Relaxed crystal structures

YPt2 (Fd-3m), relaxed in r2SCAN:
{"group": "Fd-3m", "origin": 2, "cell": {"a": 7.647}, "sites": [["Y", "8b", 0.375, 0.375, 0.375], ["Pt", "16c", 0, 0, 0]]}

Y2Pt3Zn14 (R-3m), relaxed in r2SCAN:
{"group": "R-3m", "cell": {"a": 8.908, "c": 13.132}, "sites": [["Y", "6c", 0, 0, 0.3311], ["Zn", "6c", 0, 0, 0.1003], ["Pt", "9d", 0.5, 0, 0.5], ["Zn", "18f", 0.2979, 0, 0], ["Zn", "18h", 0.4951, 0.5049, 0.1505]]}

YPt3Si2 (P6/mmm), relaxed in r2SCAN:
{"group": "P6/mmm", "cell": {"a": 5.526, "c": 3.824}, "sites": [["Y", "1a", 0, 0, 0], ["Si", "2c", "1/3", "2/3", 0], ["Pt", "3g", 0.5, 0, 0.5]]}

YCo3P2 (P6/mmm), relaxed in r2SCAN:
{"group": "P6/mmm", "cell": {"a": 5.188, "c": 3.372}, "sites": [["Y", "1a", 0, 0, 0], ["P", "2c", "1/3", "2/3", 0], ["Co", "3g", 0.5, 0, 0.5]]}

Y2Pt3Cu14 (R3m), relaxed in r2SCAN:
{"group": "R3m", "cell": {"a": 8.65, "c": 12.321}, "sites": [["Y", "3a", 0, 0, 0.342], ["Y", "3a", 0, 0, 0.6484], ["Cu", "3a", 0, 0, 0.0925], ["Cu", "3a", 0, 0, 0.8963], ["Cu", "9b", 0.5051, 0.4949, 0.4918], ["Cu", "18c", 0.2888, -0.0004, -0.0098], ["Pt", "9b", 0.4992, 0.5008, 0.1401], ["Cu", "9b", 0.4938, 0.5062, 0.8387]]}

Y2Pt6Cu11 (R-3m), relaxed in r2SCAN:
{"group": "R-3m", "cell": {"a": 8.876, "c": 12.141}, "sites": [["Y", "6c", 0, 0, 0.3457], ["Cu", "6c", 0, 0, 0.0988], ["Cu", "9d", 0.5, 0, 0.5], ["Cu", "18f", 0.2786, 0, 0], ["Pt", "18h", 0.5061, 0.4939, 0.1414]]}

Y2Pt3Cu14 (R32), relaxed in r2SCAN:
{"group": "R32", "cell": {"a": 8.495, "c": 12.782}, "sites": [["Y", "6c", 0, 0, 0.3363], ["Cu", "6c", 0, 0, 0.0948], ["Cu", "9e", 0.5049, 0, 0.5], ["Pt", "9d", 0.3073, 0, 0], ["Cu", "9d", 0.6936, 0, 0], ["Cu", "18f", 0.4991, 0.4981, 0.1575]]}

YOs3P2 (P6/mmm), relaxed in r2SCAN:
{"group": "P6/mmm", "cell": {"a": 5.557, "c": 3.533}, "sites": [["Y", "1a", 0, 0, 0], ["P", "2c", "1/3", "2/3", 0], ["Os", "3g", 0.5, 0, 0.5]]}

Y2Pt2Cu15 (C2/m), relaxed in r2SCAN:
{"group": "C2/m", "cell": {"a": 9.643, "b": 8.738, "c": 6.305, "beta": 99.18}, "sites": [["Y", "4i", 0.3506, 0, 0.6649], ["Pt", "4i", 0.6467, 0, 0.8386], ["Cu", "4i", 0.0969, 0, 0.9003], ["Cu", "2c", 0, 0, 0.5], ["Cu", "4e", 0.25, 0.25, 0], ["Cu", "4g", 0, 0.2801, 0], ["Cu", "8j", 0.1499, 0.1461, 0.3005], ["Cu", "8j", 0.404, 0.2607, 0.3464]]}

Y2Pt3Cu14 (R-3m), relaxed in r2SCAN:
{"group": "R-3m", "cell": {"a": 8.59, "c": 12.764}, "sites": [["Y", "6c", 0, 0, 0.3297], ["Cu", "6c", 0, 0, 0.0944], ["Pt", "9d", 0.5, 0, 0.5], ["Cu", "18f", 0.2967, 0, 0], ["Cu", "18h", 0.4931, 0.5069, 0.1549]]}
